Relaxed surfaces of CuIn15O24 (R-3)

Miller indices refer to the conventional cell with roughly a = 14.3 Å, c = 8.7 Å. A slab's termination, or an adsorbate's site, needn't be the most stable one. Unless it was free, the lattice is the bulk crystal's, which may come from another functional.

A (40-41) slab (3 Cu, 45 In and 72 O atoms, net moment 4 μB), relaxed in r2SCAN:
120
Lattice="14.2698 0 0 7.1349 12.398 0 0 0 22.2691" pbc="T T F"
O 5.257 0.969 5.901
O 3.613 4.063 5.897
O 1.784 1.079 5.961
O 7.237 3.88 6.247
O 14.445 4.26 6.267
O 9.129 7.34 6.349
O 10.472 10.343 6.333
O 8.855 1.216 6.412
O 10.561 4.211 6.36
O 7.382 10.292 6.435
O 12.667 7.053 6.486
O 15.735 7.067 6.599
In 3.567 2.048 6.693
In 8.739 5.263 6.733
In 5.359 4.782 6.833
In 12.544 4.933 6.788
In 10.964 8.353 6.776
In 14.591 2.223 6.947
In 12.18 11.502 6.873
In 6.891 1.88 6.969
In 10.599 2.152 7.034
In 16.294 5.026 7.012
In 7.287 8.298 6.995
Cu 14.237 8.143 7.144
In 8.913 11.645 7.089
In 17.446 8.097 7.29
O 19.345 9.036 7.35
In 19.971 11.16 7.32
In 16.085 11.693 7.256
O 18.216 12.296 7.341
O 6.792 6.286 7.442
O 15.879 9.61 7.362
O 12.583 2.732 7.527
O 12.799 9.48 7.489
O 3.883 6.091 7.75
O 14.016 12.125 7.759
O 14.226 0.33 7.919
O 5.204 2.955 7.936
O 3.557 0.166 8.013
O 1.994 3.032 8.004
O 9.091 5.188 8.832
O 12.398 5.245 8.893
O 10.634 8.128 8.875
O 14.343 7.934 9.079
O 7.372 8.475 9.122
O 10.379 2.129 9.177
O 7.493 1.987 9.254
O 15.917 5.446 9.349
O 17.518 8.312 9.425
O 8.638 11.128 9.367
O 16.288 11.576 9.392
O 19.838 11.078 9.455
In 12.488 9.04 9.638
In 11.052 0.093 9.727
In 12.255 3.173 9.69
In 7.345 6.303 9.651
In 5.314 8.966 9.731
In 15.785 9.49 9.738
In 3.583 6.167 9.904
In 10.701 6.191 9.887
Cu 7.133 12.379 9.9
In 14.264 12.378 9.882
In 5.647 2.894 9.984
In 8.863 3.374 10.111
In 16.092 3.391 10.061
In 14.05 6.037 10.104
In 9.119 9.19 10.114
In 10.349 12.286 10.06
O 1.565 1.285 10.35
O 5.112 0.823 10.417
O 12.757 1.238 10.437
O 3.888 4.01 10.388
O 7.023 4.418 10.524
O 5.495 6.927 10.475
O 13.927 10.336 10.495
O 11.005 10.259 10.625
O 14.027 3.873 10.661
O 10.722 4.251 10.924
O 8.998 7.106 10.905
O 12.369 7.215 10.906
O 19.419 9.336 11.789
O 16.189 9.374 11.805
O 17.843 12.189 11.777
O 7.182 12.036 11.887
O 7.388 0.217 12.011
O 17.558 6.227 12.078
O 8.524 2.909 12.344
O 14.616 6.075 12.309
O 8.81 9.625 12.282
O 3.204 0.09 12.483
In 5.336 0.672 12.538
In 1.432 1.205 12.486
O 5.632 2.775 12.511
O 2.07 3.319 12.463
In 3.99 4.231 12.513
In 12.483 0.717 12.691
Cu 7.144 4.108 12.789
In 14.113 4.065 12.782
In 5.133 7.317 12.757
In 10.792 10.209 12.76
In 14.515 10.45 12.787
In 9.206 0.84 12.902
In 16.06 7.562 12.94
In 6.807 10.144 12.859
In 10.4 4.032 13.015
In 12.669 7.102 13.025
In 8.831 7.393 12.997
In 17.837 10.303 13.072
O 5.722 5.252 13.201
O 8.662 5.262 13.345
O 12.557 11.124 13.349
O 10.887 2.031 13.409
O 14.005 2.078 13.354
O 12.26 5.031 13.407
O 10.831 8.122 13.392
O 6.949 8.095 13.536
O 14.178 8.463 13.536
O 19.607 11.29 13.831
O 17.798 8.293 13.867
O 16.138 11.366 13.864

A (40-41) slab with H added as an adsorbate (3 Cu, 1 H, 45 In and 72 O atoms, net moment 5 μB), relaxed in r2SCAN with the first 40 atoms held:
121
Lattice="14.2698 0 0 7.1349 12.398 0 0 0 22.2691" pbc="T T F"
O 5.257 0.969 5.901
O 3.613 4.063 5.897
O 1.784 1.079 5.961
O 7.237 3.88 6.247
O 14.445 4.26 6.267
O 9.129 7.34 6.349
O 10.472 10.343 6.333
O 8.855 1.216 6.412
O 10.561 4.211 6.36
O 7.382 10.292 6.435
O 12.667 7.053 6.486
O 15.735 7.067 6.599
In 3.567 2.048 6.693
In 8.739 5.263 6.733
In 5.359 4.782 6.833
In 12.544 4.933 6.788
In 10.964 8.353 6.776
In 14.591 2.223 6.947
In 12.18 11.502 6.873
In 6.891 1.88 6.969
In 10.599 2.152 7.034
In 16.294 5.026 7.012
In 7.287 8.298 6.995
Cu 14.237 8.143 7.144
In 8.913 11.645 7.089
In 17.446 8.097 7.29
O 19.345 9.036 7.35
In 19.971 11.16 7.32
In 16.085 11.693 7.256
O 18.216 12.296 7.341
O 6.792 6.286 7.442
O 15.879 9.61 7.362
O 12.583 2.732 7.527
O 12.799 9.48 7.489
O 3.883 6.091 7.75
O 14.016 12.125 7.759
O 14.226 0.33 7.919
O 5.204 2.955 7.936
O 3.557 0.166 8.013
O 1.994 3.032 8.004
O 9.07 5.167 8.845
O 12.401 5.252 8.886
O 10.634 8.113 8.868
O 14.35 7.935 9.106
O 7.368 8.48 9.123
O 10.386 2.12 9.18
O 7.48 2.006 9.258
O 15.907 5.444 9.332
O 17.524 8.329 9.426
O 8.625 11.127 9.377
O 16.295 11.586 9.403
O 19.842 11.081 9.455
In 12.499 9.029 9.63
In 11.054 0.094 9.711
In 12.258 3.195 9.677
In 7.34 6.297 9.664
In 5.311 8.967 9.723
In 15.765 9.491 9.703
In 3.57 6.177 9.902
In 10.696 6.181 9.89
Cu 7.13 12.374 9.894
In 14.255 12.387 9.88
In 5.627 2.887 10.014
In 8.871 3.355 10.143
In 16.09 3.397 10.058
In 14.048 6.045 10.099
In 9.141 9.172 10.088
In 10.349 12.277 10.057
O 5.11 0.791 10.394
O 12.767 1.249 10.413
O 1.549 1.275 10.36
O 3.876 4.034 10.375
O 5.494 6.953 10.492
O 13.922 10.345 10.492
O 7.02 4.424 10.603
O 11.015 10.252 10.601
O 14.028 3.869 10.665
O 10.762 4.254 10.918
O 8.995 7.106 10.901
O 12.353 7.212 10.91
O 16.168 9.375 11.772
O 19.419 9.402 11.801
O 17.927 12.175 11.801
O 7.12 12.035 11.947
O 7.395 0.213 12.005
O 17.521 6.257 12.051
O 8.855 9.619 12.242
O 8.617 2.879 12.29
O 14.612 6.093 12.292
O 3.177 0.05 12.464
In 5.321 0.677 12.528
In 1.456 1.215 12.492
O 5.503 2.729 12.458
O 2.053 3.335 12.458
In 3.986 4.25 12.517
In 12.502 0.839 12.607
Cu 7.178 4.203 12.718
In 10.828 10.207 12.739
In 14.147 4.08 12.782
In 5.128 7.305 12.778
In 6.878 10.098 12.765
In 14.502 10.474 12.767
In 9.225 0.873 12.878
In 16.049 7.566 12.92
In 10.439 4.034 13.018
In 12.681 7.103 13.023
In 8.885 7.383 13.01
In 17.766 10.275 12.957
O 5.66 5.3 13.23
O 14.039 2.077 13.38
O 12.312 5.024 13.427
O 8.808 5.324 13.385
O 10.869 8.156 13.407
O 12.561 11.149 13.363
O 10.948 2.021 13.452
O 6.974 8.125 13.522
O 14.187 8.484 13.529
O 17.797 8.328 13.849
O 16.171 11.382 13.835
O 19.631 11.271 13.936
H 19.601 11.31 14.898

A (40-41) slab with H added as an adsorbate (3 Cu, 1 H, 45 In and 72 O atoms, net moment 5 μB), relaxed in r2SCAN with the first 40 atoms held:
121
Lattice="14.2698 0 0 7.1349 12.398 0 0 0 22.2691" pbc="T T F"
O 5.257 0.969 5.901
O 3.613 4.063 5.897
O 1.784 1.079 5.961
O 7.237 3.88 6.247
O 14.445 4.26 6.267
O 9.129 7.34 6.349
O 10.472 10.343 6.333
O 8.855 1.216 6.412
O 10.561 4.211 6.36
O 7.382 10.292 6.435
O 12.667 7.053 6.486
O 15.735 7.067 6.599
In 3.567 2.048 6.693
In 8.739 5.263 6.733
In 5.359 4.782 6.833
In 12.544 4.933 6.788
In 10.964 8.353 6.776
In 14.591 2.223 6.947
In 12.18 11.502 6.873
In 6.891 1.88 6.969
In 10.599 2.152 7.034
In 16.294 5.026 7.012
In 7.287 8.298 6.995
Cu 14.237 8.143 7.144
In 8.913 11.645 7.089
In 17.446 8.097 7.29
O 19.345 9.036 7.35
In 19.971 11.16 7.32
In 16.085 11.693 7.256
O 18.216 12.296 7.341
O 6.792 6.286 7.442
O 15.879 9.61 7.362
O 12.583 2.732 7.527
O 12.799 9.48 7.489
O 3.883 6.091 7.75
O 14.016 12.125 7.759
O 14.226 0.33 7.919
O 5.204 2.955 7.936
O 3.557 0.166 8.013
O 1.994 3.032 8.004
O 9.064 5.173 8.861
O 12.39 5.246 8.889
O 10.627 8.114 8.877
O 14.349 7.941 9.084
O 7.386 8.46 9.129
O 10.382 2.136 9.182
O 7.478 2.01 9.277
O 15.907 5.445 9.321
O 17.521 8.317 9.423
O 8.633 11.12 9.357
O 16.291 11.585 9.391
O 19.838 11.072 9.454
In 12.499 9.038 9.637
In 11.056 0.094 9.73
In 12.268 3.172 9.683
In 7.349 6.299 9.667
In 5.317 8.959 9.731
In 15.79 9.497 9.74
In 3.571 6.168 9.897
In 10.703 6.186 9.897
Cu 7.13 12.375 9.895
In 14.268 12.38 9.885
In 5.596 2.856 9.996
In 16.081 3.392 10.051
In 14.052 6.042 10.097
In 9.131 9.187 10.1
In 10.339 12.278 10.051
In 8.879 3.355 10.155
O 1.561 1.284 10.345
O 5.115 0.771 10.39
O 12.763 1.236 10.43
O 3.87 4.021 10.381
O 5.5 6.915 10.462
O 13.935 10.337 10.508
O 7.011 4.405 10.603
O 11.012 10.253 10.603
O 14.027 3.878 10.653
O 10.756 4.26 10.944
O 12.367 7.216 10.907
O 9.007 7.078 10.96
O 19.434 9.319 11.791
O 16.214 9.408 11.805
O 17.853 12.207 11.782
O 7.173 12.02 11.875
O 7.396 0.255 12.006
O 17.528 6.251 12.041
O 14.636 6.103 12.275
O 8.829 9.66 12.266
O 8.598 2.993 12.373
O 3.171 0.04 12.454
In 5.308 0.643 12.535
In 1.423 1.188 12.477
O 5.376 2.675 12.511
O 2.016 3.328 12.453
In 3.92 4.244 12.527
Cu 6.972 4.048 12.582
In 12.497 0.703 12.705
In 10.831 10.255 12.738
In 14.169 4.07 12.773
In 5.14 7.3 12.758
In 14.541 10.48 12.794
In 9.215 0.88 12.9
In 16.078 7.585 12.922
In 6.809 10.134 12.854
In 10.557 3.977 13.03
In 12.721 7.119 13.02
In 8.943 7.566 13.018
In 17.846 10.312 13.08
O 5.654 5.251 13.199
O 14.011 2.067 13.351
O 12.361 5.033 13.421
O 10.933 8.225 13.392
O 12.588 11.141 13.373
O 10.934 1.994 13.485
O 6.997 8.079 13.534
O 14.218 8.485 13.542
O 9.29 5.575 13.782
O 19.621 11.273 13.841
O 17.819 8.297 13.866
O 16.156 11.397 13.866
H 8.583 5.297 14.375

A (40-41) slab with H added as an adsorbate (3 Cu, 1 H, 45 In and 72 O atoms, net moment 5 μB), relaxed in r2SCAN with the first 40 atoms held:
121
Lattice="14.2698 0 0 7.1349 12.398 0 0 0 22.2691" pbc="T T F"
O 5.257 0.969 5.901
O 3.613 4.063 5.897
O 1.784 1.079 5.961
O 7.237 3.88 6.247
O 14.445 4.26 6.267
O 9.129 7.34 6.349
O 10.472 10.343 6.333
O 8.855 1.216 6.412
O 10.561 4.211 6.36
O 7.382 10.292 6.435
O 12.667 7.053 6.486
O 15.735 7.067 6.599
In 3.567 2.048 6.693
In 8.739 5.263 6.733
In 5.359 4.782 6.833
In 12.544 4.933 6.788
In 10.964 8.353 6.776
In 14.591 2.223 6.947
In 12.18 11.502 6.873
In 6.891 1.88 6.969
In 10.599 2.152 7.034
In 16.294 5.026 7.012
In 7.287 8.298 6.995
Cu 14.237 8.143 7.144
In 8.913 11.645 7.089
In 17.446 8.097 7.29
O 19.345 9.036 7.35
In 19.971 11.16 7.32
In 16.085 11.693 7.256
O 18.216 12.296 7.341
O 6.792 6.286 7.442
O 15.879 9.61 7.362
O 12.583 2.732 7.527
O 12.799 9.48 7.489
O 3.883 6.091 7.75
O 14.016 12.125 7.759
O 14.226 0.33 7.919
O 5.204 2.955 7.936
O 3.557 0.166 8.013
O 1.994 3.032 8.004
O 9.077 5.165 8.842
O 12.394 5.248 8.886
O 10.631 8.12 8.874
O 14.358 7.941 9.121
O 7.365 8.475 9.126
O 10.382 2.129 9.171
O 7.48 2.004 9.262
O 15.911 5.449 9.346
O 17.523 8.316 9.43
O 8.634 11.121 9.368
O 16.293 11.578 9.396
O 19.832 11.07 9.465
In 7.362 6.291 9.643
In 12.5 9.034 9.635
In 11.059 0.11 9.699
In 12.258 3.178 9.685
In 5.311 8.964 9.718
In 15.783 9.493 9.719
In 3.567 6.173 9.892
In 10.695 6.184 9.891
Cu 7.136 12.379 9.9
In 14.264 12.383 9.882
In 5.626 2.882 10.016
In 8.875 3.353 10.14
In 16.089 3.396 10.056
In 14.034 6.039 10.08
In 9.127 9.181 10.11
In 10.348 12.272 10.053
O 1.569 1.286 10.349
O 5.114 0.782 10.388
O 12.768 1.24 10.429
O 3.877 4.054 10.392
O 5.504 6.915 10.449
O 13.948 10.33 10.522
O 7.021 4.424 10.594
O 11.013 10.247 10.619
O 14.029 3.868 10.653
O 10.76 4.256 10.92
O 8.992 7.109 10.904
O 12.351 7.213 10.91
O 19.37 9.28 11.819
O 16.25 9.384 11.815
O 17.845 12.242 11.751
O 7.173 12.028 11.884
O 7.387 0.219 12.01
O 17.566 6.34 12.099
O 8.601 2.893 12.291
O 14.602 6.071 12.266
O 8.814 9.616 12.28
O 3.181 0.053 12.467
In 5.313 0.663 12.525
In 1.442 1.201 12.479
O 5.496 2.716 12.45
O 2.05 3.347 12.46
In 3.976 4.232 12.528
In 12.497 0.745 12.692
Cu 7.178 4.182 12.714
In 5.249 7.242 12.656
In 14.118 4.055 12.772
In 15.995 7.557 12.831
In 6.811 10.134 12.843
In 10.798 10.218 12.753
In 14.515 10.488 12.776
In 9.208 0.901 12.891
In 10.436 4.031 13.023
In 12.664 7.099 13.016
In 8.888 7.394 13.016
In 17.837 10.41 12.956
O 5.656 5.266 13.237
O 14.034 2.067 13.368
O 12.311 5.03 13.429
O 8.81 5.329 13.388
O 10.871 8.163 13.413
O 12.559 11.132 13.363
O 10.938 2.03 13.453
O 6.966 8.098 13.532
O 14.2 8.474 13.515
O 19.598 11.276 13.808
O 16.159 11.39 13.844
O 17.743 8.34 13.989
H 17.77 8.381 14.951

A (40-41) slab with H added as an adsorbate (3 Cu, 1 H, 45 In and 72 O atoms, net moment 5 μB), relaxed in r2SCAN with the first 40 atoms held:
121
Lattice="14.2698 0 0 7.1349 12.398 0 0 0 22.2691" pbc="T T F"
O 5.257 0.969 5.901
O 3.613 4.063 5.897
O 1.784 1.079 5.961
O 7.237 3.88 6.247
O 14.445 4.26 6.267
O 9.129 7.34 6.349
O 10.472 10.343 6.333
O 8.855 1.216 6.412
O 10.561 4.211 6.36
O 7.382 10.292 6.435
O 12.667 7.053 6.486
O 15.735 7.067 6.599
In 3.567 2.048 6.693
In 8.739 5.263 6.733
In 5.359 4.782 6.833
In 12.544 4.933 6.788
In 10.964 8.353 6.776
In 14.591 2.223 6.947
In 12.18 11.502 6.873
In 6.891 1.88 6.969
In 10.599 2.152 7.034
In 16.294 5.026 7.012
In 7.287 8.298 6.995
Cu 14.237 8.143 7.144
In 8.913 11.645 7.089
In 17.446 8.097 7.29
O 19.345 9.036 7.35
In 19.971 11.16 7.32
In 16.085 11.693 7.256
O 18.216 12.296 7.341
O 6.792 6.286 7.442
O 15.879 9.61 7.362
O 12.583 2.732 7.527
O 12.799 9.48 7.489
O 3.883 6.091 7.75
O 14.016 12.125 7.759
O 14.226 0.33 7.919
O 5.204 2.955 7.936
O 3.557 0.166 8.013
O 1.994 3.032 8.004
O 9.073 5.174 8.842
O 12.401 5.248 8.89
O 10.627 8.117 8.871
O 14.357 7.945 9.13
O 7.377 8.475 9.116
O 10.382 2.12 9.18
O 7.481 2.001 9.274
O 15.909 5.444 9.333
O 17.518 8.325 9.436
O 8.633 11.122 9.37
O 16.285 11.588 9.399
O 19.829 11.078 9.458
In 12.487 9.02 9.62
In 11.053 0.092 9.722
In 12.264 3.177 9.69
In 7.346 6.302 9.659
In 5.324 8.952 9.703
In 15.781 9.494 9.71
In 3.573 6.166 9.896
In 10.7 6.186 9.891
Cu 7.132 12.374 9.904
In 14.265 12.387 9.876
In 5.624 2.881 10.015
In 8.877 3.375 10.115
In 16.089 3.396 10.055
In 14.05 6.045 10.099
In 9.126 9.179 10.111
In 10.348 12.272 10.055
O 1.566 1.283 10.347
O 5.134 0.768 10.404
O 3.876 4.023 10.379
O 12.741 1.23 10.46
O 5.494 6.921 10.458
O 13.916 10.343 10.486
O 7.017 4.423 10.592
O 11.015 10.246 10.618
O 14.031 3.872 10.665
O 10.764 4.257 10.917
O 8.997 7.107 10.907
O 12.354 7.214 10.913
O 19.463 9.322 11.761
O 16.189 9.474 11.823
O 17.806 12.172 11.801
O 7.18 12.031 11.893
O 17.528 6.264 12.046
O 7.431 0.154 12.057
O 8.594 2.923 12.26
O 14.616 6.103 12.299
O 8.822 9.618 12.273
O 3.18 0.055 12.465
In 5.303 0.671 12.537
In 1.436 1.209 12.479
O 5.499 2.712 12.456
O 2.05 3.336 12.463
In 3.977 4.244 12.516
In 12.499 0.726 12.706
Cu 7.174 4.225 12.695
In 14.42 10.421 12.672
In 9.224 0.966 12.794
In 14.145 4.072 12.782
In 5.147 7.3 12.761
In 10.788 10.214 12.751
In 16.066 7.585 12.904
In 6.837 10.134 12.859
In 10.446 4.055 13.017
In 12.676 7.099 13.02
In 8.873 7.399 13.019
In 17.914 10.274 12.957
O 5.658 5.288 13.216
O 10.924 2.029 13.445
O 14.021 2.074 13.367
O 12.317 5.029 13.432
O 8.814 5.333 13.393
O 10.874 8.162 13.409
O 12.55 11.142 13.37
O 6.968 8.106 13.541
O 14.192 8.491 13.523
O 17.794 8.333 13.845
O 19.6 11.278 13.819
O 16.164 11.411 13.964
H 16.159 11.356 14.926

A (40-41) slab (3 Cu, 45 In and 72 O atoms, net moment 6 μB), relaxed in r2SCAN with the first 40 atoms held:
120
Lattice="14.2698 0 0 7.1349 12.398 0 0 0 22.2691" pbc="T T F"
O 5.257 0.969 5.901
O 3.613 4.063 5.897
O 1.784 1.079 5.961
O 7.237 3.88 6.247
O 14.445 4.26 6.267
O 9.129 7.34 6.349
O 10.472 10.343 6.333
O 8.855 1.216 6.412
O 10.561 4.211 6.36
O 7.382 10.292 6.435
O 12.667 7.053 6.486
O 15.735 7.067 6.599
In 3.567 2.048 6.693
In 8.739 5.263 6.733
In 5.359 4.782 6.833
In 12.544 4.933 6.788
In 10.964 8.353 6.776
In 14.591 2.223 6.947
In 12.18 11.502 6.873
In 6.891 1.88 6.969
In 10.599 2.152 7.034
In 16.294 5.026 7.012
In 7.287 8.298 6.995
Cu 14.237 8.143 7.144
In 8.913 11.645 7.089
In 17.446 8.097 7.29
O 19.345 9.036 7.35
In 19.971 11.16 7.32
In 16.085 11.693 7.256
O 18.216 12.296 7.341
O 6.792 6.286 7.442
O 15.879 9.61 7.362
O 12.583 2.732 7.527
O 12.799 9.48 7.489
O 3.883 6.091 7.75
O 14.016 12.125 7.759
O 14.226 0.33 7.919
O 5.204 2.955 7.936
O 3.557 0.166 8.013
O 1.994 3.032 8.004
O 9.034 5.148 8.859
O 12.391 5.246 8.885
O 10.631 8.11 8.869
O 14.345 7.933 9.077
O 7.374 8.476 9.12
O 10.39 2.109 9.169
O 7.468 2.022 9.267
O 15.906 5.445 9.332
O 17.519 8.317 9.422
O 8.634 11.121 9.359
O 16.286 11.583 9.391
O 19.84 11.071 9.453
In 12.489 9.032 9.637
In 11.061 0.082 9.731
In 12.271 3.165 9.684
In 7.354 6.316 9.664
In 5.315 8.96 9.731
In 15.784 9.492 9.738
In 3.568 6.174 9.897
In 10.697 6.178 9.89
Cu 7.133 12.377 9.899
In 14.264 12.374 9.883
In 5.612 2.857 10.013
In 8.904 3.322 10.135
In 16.089 3.393 10.057
In 14.046 6.036 10.102
In 9.124 9.187 10.109
In 10.34 12.271 10.057
O 1.562 1.283 10.341
O 5.113 0.775 10.387
O 12.764 1.233 10.436
O 3.888 4.028 10.363
O 5.503 6.907 10.454
O 13.927 10.329 10.49
O 11.005 10.244 10.617
O 14.028 3.874 10.656
O 7.051 4.416 10.692
O 10.758 4.248 10.908
O 9.001 7.105 10.898
O 12.364 7.21 10.903
O 19.417 9.321 11.787
O 16.192 9.386 11.803
O 17.856 12.184 11.778
O 7.179 12.027 11.883
O 7.383 0.21 12.004
O 17.531 6.247 12.047
O 8.602 2.865 12.278
O 14.611 6.078 12.299
O 8.814 9.621 12.272
O 5.532 2.738 12.421
O 2.056 3.325 12.439
O 3.188 0.066 12.457
In 5.321 0.658 12.522
In 1.432 1.199 12.476
In 3.965 4.243 12.501
Cu 7.162 4.199 12.63
In 12.491 0.71 12.708
In 14.119 4.063 12.779
In 5.116 7.321 12.775
In 10.797 10.207 12.755
In 14.516 10.463 12.789
In 9.22 0.847 12.894
In 16.051 7.571 12.928
In 6.81 10.132 12.855
In 10.434 4.003 13.004
In 12.674 7.1 13.022
In 8.854 7.411 13
In 17.836 10.305 13.076
O 5.675 5.278 13.188
O 8.732 5.292 13.298
O 10.924 2.014 13.447
O 14.019 2.073 13.355
O 12.278 5.027 13.409
O 10.848 8.135 13.394
O 12.554 11.127 13.354
O 6.959 8.09 13.531
O 14.178 8.47 13.528
O 19.615 11.274 13.833
O 17.786 8.295 13.873
O 16.142 11.375 13.863
